Relaxed structures: amorphous Ge44Sb17Se39

A learned potential made each cell by melting and quenching, and DFT then relaxed it at 0 K.

A cell of the glass, with its volume free (Ge43Sb16Se38), relaxed in r2SCAN+rVV10:
97
Lattice="13.76 0 0 0 13.76 0 0 0 13.76" pbc="T T T"
Ge 1.483 1.577 0.016
Sb 1.51 7.835 0.257
Ge 8.267 12.285 0.268
Ge 5.083 5.296 0.448
Sb 9.263 5.106 0.451
Ge 0.472 3.724 0.751
Se 8.601 0.751 1.084
Se 1.405 11.626 1.347
Se 5.87 3.308 1.614
Ge 3.195 6.326 1.649
Se 5.172 13.367 1.604
Se 10.672 9.475 1.724
Ge 1.484 0.191 2.045
Ge 8.476 10.471 1.986
Sb 12.069 3.322 2.215
Ge 7.051 8.459 2.16
Se 11.58 13.061 2.171
Se 0.126 8.114 2.51
Sb 4.765 9.784 2.526
Se 1.976 4.45 2.59
Ge 13.12 0.983 3.005
Ge 3.601 0.521 3.195
Ge 0.427 10.431 3.219
Sb 7.664 0.544 3.473
Sb 4.165 3.105 3.656
Ge 3.745 7.561 3.667
Ge 11.767 10.982 3.84
Ge 7.619 7.205 4.329
Se 9.804 1.779 4.353
Se 10.39 5.732 4.428
Sb 8.531 11.638 4.395
Ge 12.636 4.802 4.465
Se 5.439 6.067 4.488
Se 2.164 10.497 4.912
Sb 5.8 10.866 5.029
Sb 8.726 3.917 5.345
Ge 4.511 13.228 5.256
Ge 13.249 1.034 5.466
Ge 13.75 6.953 5.508
Ge 2.321 8.077 5.699
Se 1.82 1.492 5.809
Se 12.43 8.966 5.761
Se 5.783 1.51 5.939
Se 2.627 4.915 6.22
Ge 12.572 3.228 6.391
Ge 10.137 8.298 6.434
Sb 12.315 12.475 6.374
Ge 6.974 8.325 6.533
Ge 2.74 13.337 6.961
Ge 4.516 8.003 7.232
Ge 0.679 4.32 7.577
Ge 0.879 11.804 7.619
Se 10.713 0.314 7.686
Sb 10.259 3.484 7.767
Se 7.227 12.268 7.807
Se 7.667 6.315 7.891
Se 13.352 6.429 7.894
Ge 1.467 9.364 7.92
Ge 10.262 6.227 8.051
Ge 7.813 9.995 8.182
Ge 5.226 2.068 8.26
Ge 3.77 4.271 8.275
Se 10.216 9.909 8.261
Se 3.857 10.114 8.505
Se 3.729 0.36 8.982
Ge 7.535 2.789 9.12
Se 4.351 6.526 9.176
Ge 9.335 12.66 9.182
Se 1.804 3.703 9.559
Ge 0.558 12.475 9.95
Se 1.116 8.404 10.185
Se 13.637 0.941 10.32
Ge 6.855 6.961 10.267
Se 6.956 9.422 10.288
Se 12.362 11.217 10.421
Se 8.513 0.977 10.482
Ge 10.652 2.414 10.667
Se 10.017 6.397 10.665
Ge 2.963 9.721 10.799
Se 6.833 3.935 11.185
Se 2.323 11.943 11.548
Ge 9.164 4.246 11.643
Sb 3.534 1.974 12.165
Se 3.615 4.567 12.413
Se 4.354 8.813 12.422
Se 10 12.303 12.411
Se 6.433 12.159 12.496
Sb 13.113 10.064 12.598
Ge 13.231 0.703 12.663
Sb 0.119 5.625 12.657
Sb 10.432 9.064 12.847
Se 11.482 2.267 13.047
Ge 11.272 6.504 13.023
Ge 5.946 1.219 13.539
Sb 7.139 7.022 13.575
Ge 12.157 12.389 13.566
Ge 4.366 11.27 13.714

A cell of the glass, with its volume free (Ge45Sb18Se40), relaxed in r2SCAN+rVV10:
103
Lattice="14.2172 0 0 0 14.2172 0 0 0 14.2172" pbc="T T T"
Ge 3.385 0.241 0.061
Ge 0.024 2.453 0.173
Ge 14.074 8.442 0.236
Sb 5.996 2.998 0.428
Sb 11.89 12.509 0.446
Se 6.714 7.024 0.587
Ge 5.397 10.953 1.024
Ge 2.442 5.09 1.147
Ge 5.406 13.405 1.114
Ge 11.972 3.082 1.166
Ge 3.19 9.905 1.165
Sb 1.296 11.764 1.308
Ge 13.21 10.373 1.511
Ge 1.766 1.359 1.621
Ge 9.478 9.756 1.711
Sb 9.961 4.781 2.034
Ge 1.236 7.187 1.956
Se 9.749 12.27 1.953
Sb 11.3 7.25 2.316
Ge 7.001 9.692 2.432
Se 3.117 3.158 2.479
Ge 12.634 13.515 2.842
Se 11.536 1.459 2.997
Sb 8.012 2.233 3.083
Se 13.891 4.107 3.139
Ge 6.149 7.368 3.148
Se 2.858 8.514 3.081
Ge 6.068 0.324 3.26
Ge 13.607 6.415 3.385
Ge 0.738 14.147 3.415
Se 12.546 10.065 3.791
Se 1.845 12.096 3.82
Se 8.441 7.312 4.141
Ge 11.088 12.047 4.256
Se 6.495 3.892 4.417
Se 7.581 13.143 4.543
Ge 6.798 10.888 4.592
Se 4.237 0.676 4.755
Sb 12.729 2.397 5.293
Ge 8.114 5.352 5.387
Se 0.731 0.956 5.612
Ge 9.088 1.681 5.626
Se 4.545 10.791 5.556
Se 10.136 4.022 5.677
Ge 13.738 7.102 5.748
Se 2.31 4.402 5.998
Se 0.761 9.131 6.105
Se 11.083 0.54 6.308
Se 8.388 10.326 6.394
Ge 5.131 13.441 6.488
Se 11.535 7.203 6.782
Se 5.201 6.519 6.919
Ge 0.568 5.478 7.177
Ge 0.676 12.815 7.246
Ge 7.529 0.732 7.395
Ge 7.394 5.855 7.642
Ge 3.928 4.652 7.711
Ge 4.614 9.958 7.825
Ge 8.759 12.514 7.815
Se 5.162 2.64 7.934
Ge 11.159 5.031 7.852
Se 11.039 11.594 7.949
Se 13.277 3.814 7.983
Ge 2.296 8.818 7.968
Se 3.023 13.768 8.007
Ge 7.071 9.633 8.385
Ge 7.051 3.789 8.92
Se 8.722 2.124 9.085
Ge 1.479 6.748 9.057
Se 13.919 13.978 9.223
Ge 8.098 7.575 9.318
Se 1.499 10.706 9.285
Ge 3.666 11.799 9.271
Sb 12.268 8.958 9.466
Se 7.551 11.536 9.746
Ge 12.059 12.662 9.829
Se 2.993 5.118 9.858
Ge 9.986 4.754 10.217
Ge 10.326 7.316 10.459
Se 6.347 7.263 10.922
Se 10.459 14.061 10.908
Sb 14.025 7.202 11.037
Sb 5.949 4.659 11.143
Se 12.023 3.789 11.199
Se 12.332 10.827 11.358
Sb 6.178 0.241 11.572
Ge 4.469 12.356 11.576
Ge 11.665 1.588 12.053
Sb 0.959 9.554 12.254
Sb 4.199 2.073 12.546
Se 13.907 0.923 12.557
Sb 5.719 10.209 12.618
Sb 8.08 3.583 12.693
Se 2.409 12.907 12.677
Ge 10.094 7.628 12.912
Sb 3.462 8.473 13.16
Se 1.211 4.314 13.441
Se 9.249 9.779 13.463
Se 7.274 13.801 13.846
Sb 4.743 5.476 13.929
Sb 12.315 6.493 13.944
Ge 8.738 5.788 14.026
Se 10.446 1.561 14.069

A cell of the glass, with its volume free (Ge43Sb16Se38), relaxed in r2SCAN+rVV10:
97
Lattice="13.7941 0 0 0 13.7941 0 0 0 13.7941" pbc="T T T"
Sb 10.311 9.32 0.33
Ge 4.657 6.844 0.372
Ge 10.765 13.209 0.351
Se 0.158 2.529 1.161
Se 10.1 1.572 1.262
Se 4.083 13.013 1.295
Sb 6.673 1.93 1.438
Se 0.067 6.619 1.401
Sb 3.717 1.794 1.879
Ge 10.102 11.498 1.954
Ge 0.158 8.951 2.114
Se 0.122 12.713 2.133
Se 7.446 4.369 2.361
Sb 2.789 9.302 2.425
Se 7.862 12.19 2.351
Ge 5.299 5.62 2.51
Ge 2.341 11.913 2.514
Ge 12.313 1.68 2.843
Sb 6.748 9.793 2.758
Se 9.968 6.979 3.026
Se 11.366 3.932 3.391
Ge 13.561 5.27 3.452
Se 3.776 4.316 3.844
Ge 9.063 8.94 3.994
Se 8.154 1.544 4.169
Se 5.992 7.207 4.184
Ge 10.855 10.676 4.15
Ge 12.846 9.273 4.292
Se 0.81 2.127 4.354
Ge 11.986 6.969 4.352
Ge 8.034 3.872 4.843
Se 2.481 12.696 4.886
Sb 5.897 11.255 5.099
Sb 13.681 13.614 5.185
Sb 1.941 6.354 5.363
Ge 5.504 3.868 5.671
Ge 11.129 3.732 5.909
Ge 4.347 7.293 5.975
Se 8.448 8.258 6.239
Ge 13.61 2.987 6.447
Ge 10.239 11.457 6.406
Sb 7.763 0.334 6.469
Se 11.647 6.074 6.52
Ge 0.009 9.628 6.562
Ge 7.956 10.547 6.636
Ge 4.382 9.671 6.673
Ge 2.21 10.938 6.681
Se 10.351 0.027 6.764
Se 3.867 2.422 6.855
Ge 1.995 4.168 7.02
Se 5.683 5.766 7.352
Se 1.049 7.676 7.486
Se 13.701 0.83 7.563
Se 7.553 2.551 7.852
Ge 11.637 9.949 7.89
Ge 9.223 5.62 8.118
Se 2.585 12.77 8.235
Ge 10.366 7.861 8.799
Ge 7.364 10.605 8.959
Ge 5.395 2.395 9.058
Ge 5.031 9.962 9.059
Se 10.89 3.983 9.166
Se 2.29 5.084 9.205
Se 7.762 12.941 9.312
Ge 5.067 5 9.768
Ge 1.147 3.047 10.035
Ge 4.032 11.997 9.997
Sb 1.15 9.947 10.169
Ge 5.68 0.041 10.279
Se 7.693 5.362 10.27
Ge 8.798 9.152 10.281
Se 11.788 13.188 10.254
Se 4.754 7.979 10.354
Sb 12.174 10.657 10.441
Se 11.831 7.458 10.774
Ge 11.614 5.151 11.055
Ge 7.085 7.519 11.112
Se 9.38 1.536 11.195
Sb 0.233 0.086 11.425
Se 2.906 1.88 11.433
Se 0.009 4.37 11.909
Sb 2.379 11.688 12.082
Ge 9.028 10.677 12.178
Ge 9.092 13.198 12.317
Sb 0.808 8.135 12.399
Se 6.615 10.707 12.747
Ge 13.02 2.221 12.82
Se 6.352 2.951 12.791
Ge 10.601 2.588 12.935
Sb 6.462 13.347 12.898
Se 10.286 4.933 13.041
Se 3.253 5.259 12.95
Ge 4.007 3.031 13.229
Se 6.998 7.007 13.447
Sb 3.368 9.232 13.395
Ge 13.134 12.456 13.633
Ge 12.976 9.89 13.763

A cell of the glass, with its volume free (Ge45Sb18Se40), relaxed in r2SCAN+rVV10:
103
Lattice="14.1857 0 0 0 14.1857 0 0 0 14.1857" pbc="T T T"
Se 5.916 6.187 0.093
Se 3.079 9.641 0.123
Ge 1.498 7.767 0.167
Se 6.773 10.215 0.178
Se 4.538 2.89 0.485
Ge 9.721 4.188 0.539
Ge 10.184 6.616 0.526
Ge 0.536 2.031 0.663
Se 13.512 10.569 0.703
Ge 3.833 5.188 0.948
Se 12.539 6.672 0.96
Se 11.534 2.917 1.291
Sb 8.702 0.29 1.417
Se 2.868 13.565 1.355
Se 13.705 0.071 1.622
Sb 9.356 11.554 1.594
Sb 8.777 8.391 1.913
Ge 5.15 13.331 1.874
Se 7.936 3.887 2.214
Ge 6.928 6.395 2.204
Ge 5.767 10.937 2.259
Se 0.917 3.552 2.461
Ge 2.342 10.352 2.55
Sb 1.503 7.781 2.836
Ge 13.014 7.908 3.067
Se 11.329 11.961 3.287
Ge 3.102 5.568 3.439
Ge 6.891 14.073 3.51
Se 4.346 2.303 3.638
Ge 4.466 9.47 3.746
Ge 0.29 0.414 3.867
Se 10.236 1.29 3.893
Se 7.327 11.704 4.127
Ge 1.976 2.293 4.316
Ge 9.337 3.507 4.251
Sb 5.337 6.922 4.266
Se 9.816 8.341 4.296
Ge 11.782 9.835 4.277
Se 13.027 6.015 4.575
Se 0.265 12.271 4.563
Ge 12.416 1.386 5.062
Se 3.932 12.739 5.157
Ge 10.904 5.165 5.337
Sb 5.656 1.171 5.576
Ge 5.434 10.806 5.741
Ge 1.886 4.368 5.884
Ge 7.703 2.848 5.967
Ge 1.86 12.579 6.295
Ge 12.075 3.364 6.496
Se 11.705 13.784 6.464
Se 7.049 4.964 6.844
Ge 12.043 10.122 6.807
Sb 8.265 8.314 6.936
Se 1.312 0.54 7.281
Ge 10.219 6.493 7.321
Sb 0.544 6.861 7.252
Sb 9.579 10.851 7.425
Se 3.735 4.073 7.503
Ge 14.154 4.214 7.484
Se 4.497 8.086 7.541
Sb 8.822 1.021 7.592
Ge 12.269 7.825 7.712
Se 1.666 10.866 7.892
Ge 13.376 13.931 8.16
Ge 10.718 2.675 8.394
Ge 13.565 11.422 8.362
Se 5.081 0.654 8.772
Ge 3.812 6.122 8.795
Ge 7.322 4.297 9.132
Ge 9.734 4.837 9.159
Se 5.312 11.505 9.186
Ge 5.523 9.184 9.414
Se 7.762 8.21 9.597
Ge 12.529 1.605 9.676
Se 1.686 6.673 9.678
Sb 3.175 2.154 9.81
Sb 7.174 1.697 9.868
Sb 0.192 3.495 10.03
Se 11.804 8.194 10.007
Ge 9.894 9.85 10.047
Sb 5.649 5.686 10.69
Ge 12.833 11.05 10.772
Se 0.869 9.939 11.283
Se 4.575 3.497 11.509
Ge 10.454 5.168 11.49
Ge 4.334 11.297 11.465
Se 4.664 8.865 11.568
Se 8.627 12.51 11.778
Se 3.053 0.399 11.956
Sb 11.6 0.748 12.021
Se 13.644 13.257 11.986
Sb 13.062 5.085 12.104
Se 9.625 7.203 12.497
Se 9.113 3.407 12.559
Ge 6.472 12.007 12.762
Ge 2.009 11.557 12.933
Sb 10.224 10.787 12.966
Sb 13.468 8.653 13.118
Se 2.329 5.803 13.321
Ge 12.809 2.763 13.426
Ge 12.189 12.489 13.982
Ge 2.785 1.364 14.092
Se 6.384 14.093 14.09

A cell of the glass, with its volume free (Ge43Sb16Se38), relaxed in r2SCAN+rVV10:
97
Lattice="13.8147 0 0 0 13.8147 0 0 0 13.8147" pbc="T T T"
Se 4.185 1.794 0.122
Ge 1.173 4.367 0.207
Ge 4.781 11.651 0.158
Ge 11.274 4.235 0.388
Ge 5.25 3.85 0.458
Ge 7.677 3.635 0.574
Se 2.694 12.906 0.634
Ge 9.78 11.057 0.673
Ge 1.11 11.196 1.021
Sb 9.898 7.89 1.124
Ge 8.608 13.396 1.286
Sb 12.795 7.936 1.384
Se 6.483 7.614 1.505
Se 2.856 6.64 1.573
Se 10.843 0.643 1.847
Se 13.219 12.479 2.044
Se 0.582 3.954 2.584
Se 2.268 9.811 2.592
Sb 5.351 10.121 2.608
Sb 4.035 4.647 2.745
Ge 8.03 3.324 2.934
Sb 11.878 4.421 3.09
Se 4.908 12.876 3.327
Ge 10.22 2.4 3.4
Ge 10.116 6.582 3.419
Se 12.104 9.614 3.423
Ge 5.85 6.463 3.514
Se 7.895 10.451 3.468
Se 6.259 2.101 3.86
Sb 7.435 13.509 3.907
Ge 8.041 5.46 4.058
Ge 0.043 12.427 4.292
Se 0.623 0.919 4.447
Se 1.099 6.906 4.603
Ge 1.954 10.849 4.792
Ge 11.171 8.101 5.027
Ge 5.069 8.293 5.063
Se 10.243 1.383 5.526
Se 11.807 12.072 5.479
Ge 3.824 12.408 5.481
Ge 2.497 8.537 5.675
Ge 7.178 9.696 5.664
Ge 12.398 4.431 5.856
Ge 13.024 6.794 6.067
Ge 8.196 4.815 6.382
Ge 10.262 3.484 6.734
Ge 5.814 11.571 6.674
Ge 0.645 0.954 6.827
Se 6.062 3.741 6.785
Se 2.41 4.099 6.801
Sb 9.585 9.087 7.108
Se 7.245 13.422 7.196
Ge 0.184 3.297 7.349
Sb 3.216 0.468 7.369
Ge 12.835 13.022 7.414
Se 5.683 7.39 7.521
Se 0.567 11.176 7.742
Ge 8.113 6.867 7.753
Se 2.278 8.298 8.041
Ge 0.03 7.452 8.302
Se 4.599 10.642 8.543
Ge 6.111 1.337 8.632
Ge 5.43 5.198 8.644
Ge 10.308 2.336 8.913
Ge 2.608 12.158 8.899
Ge 2.98 4.576 9.076
Sb 12.126 9.401 9.228
Se 8.481 10.936 9.28
Sb 11.21 13.606 9.461
Ge 13.482 3.911 9.739
Se 8.153 2.221 9.895
Ge 1.062 5.925 9.973
Sb 7.67 5.677 10.151
Se 2.982 2.443 10.386
Se 11.191 4.055 10.385
Se 13.663 13.714 10.506
Ge 6.108 11.135 10.619
Se 5.418 13.59 10.731
Ge 0.681 2.107 10.987
Se 10.643 7.971 10.985
Ge 8.697 9.36 11.031
Se 6.732 7.948 11.072
Sb 0.581 9.797 11.082
Ge 2.145 12.115 11.415
Sb 1.627 7.359 12.092
Se 3.847 10.413 12.062
Se 4.769 5.118 12.329
Se 11.53 11.609 12.859
Se 7.889 10.552 12.982
Ge 5.806 0.181 13.12
Se 12.955 5.554 13.146
Sb 11.397 1.756 13.185
Sb 9.179 5.522 13.267
Se 8.085 1.396 13.387
Se 0.305 1.941 13.394
Sb 4.411 7.442 13.402
Ge 13.221 10.001 13.434

A cell of the glass, with its volume free (Ge45Sb18Se40), relaxed in r2SCAN+rVV10:
103
Lattice="14.1039 0 0 0 14.1039 0 0 0 14.1039" pbc="T T T"
Ge 0.816 6.606 0.118
Sb 4.245 9.575 0.087
Ge 9.676 5.258 0.179
Ge 6.121 13.528 0.394
Ge 13.002 13.708 0.43
Se 9.395 2.931 0.545
Se 12.397 11.317 0.692
Se 0.395 8.741 1.055
Se 13.481 3.03 1.166
Se 6.159 3.706 1.167
Se 9.883 8.829 1.195
Ge 9.465 12.873 1.229
Sb 6.178 7.74 1.308
Sb 3.903 5.91 1.433
Ge 4.673 11.823 1.525
Ge 1.18 13.981 1.472
Ge 13.972 5.23 2.074
Ge 1.749 2.283 2.176
Ge 10.085 6.648 2.18
Se 11.351 0.045 2.311
Ge 11.164 2.62 2.279
Sb 2.69 8.571 2.333
Se 7.609 13.986 2.324
Ge 8.853 10.736 2.479
Sb 2.272 11.832 2.778
Ge 6.43 11.124 3.093
Se 4.381 1.229 3.209
Se 8.059 6.1 3.341
Ge 12.136 6.193 3.412
Ge 5.404 3.502 3.555
Ge 11.965 10.56 3.593
Se 1.491 5.14 3.925
Se 5.488 9.055 3.982
Se 0.666 1.456 4.341
Se 7.706 2.535 4.41
Ge 12.495 8.292 4.64
Se 9.713 10.846 4.643
Sb 11.495 4.136 4.999
Se 13.348 12.077 5.039
Ge 3.311 12.744 5.096
Ge 2.961 1.133 5.176
Sb 8.655 4.798 5.521
Sb 5.931 12.178 5.492
Ge 0.405 3.65 5.637
Se 4.9 6.495 5.707
Sb 0.848 8.236 5.737
Ge 6.97 8.049 5.794
Se 10.491 1.036 6.125
Sb 6.317 0.958 6.23
Se 10.766 7.883 6.284
Ge 2.742 3.163 6.724
Ge 0.088 10.625 6.661
Ge 11.788 5.847 7.004
Ge 5.84 9.984 7.046
Se 2.311 11.666 7.102
Ge 8.613 0.201 7.326
Ge 4.503 4.873 7.356
Se 14.025 0.419 7.688
Sb 0.273 6.168 7.663
Ge 3.42 9.44 7.695
Se 9.171 11.998 7.796
Ge 11.733 0.949 8.165
Se 6.299 3.57 8.324
Se 5.366 13.44 8.638
Se 10.434 5.027 8.795
Ge 12.897 11.127 8.786
Se 3.042 1.965 8.853
Ge 11.076 12.815 9.04
Se 3.622 6.28 9.179
Se 11.543 9.053 9.372
Sb 6.605 11.017 9.424
Se 8.566 1.21 9.509
Ge 0.801 1.616 9.54
Ge 11.496 3.023 9.633
Se 13.802 3.71 9.836
Ge 13.455 7.514 9.819
Se 7.51 8.163 9.869
Ge 3.117 12.564 10.003
Se 4.117 10.214 10.083
Ge 5.693 4.211 10.619
Se 1.194 8.831 10.551
Ge 6.699 0.053 10.708
Ge 5.667 6.752 10.922
Sb 0.445 11.305 10.902
Sb 3.027 4.346 11.123
Ge 9.794 2.758 11.511
Ge 10.771 12.777 11.456
Se 0.287 0.476 11.619
Ge 11.047 9.085 11.855
Se 6.616 2.385 12.025
Ge 8.524 8.61 12.099
Sb 12.737 7.001 12.383
Ge 12.315 11.166 12.438
Se 3.835 12.866 12.377
Se 10.958 0.819 12.535
Se 11.476 4.799 12.726
Sb 3.246 6.702 12.842
Sb 8.449 12.922 12.766
Se 7.334 10.504 13.044
Ge 2.121 0.167 13.208
Sb 7.503 6.349 13.154
Se 3.003 2.451 13.377
Ge 5.276 1.843 14.048
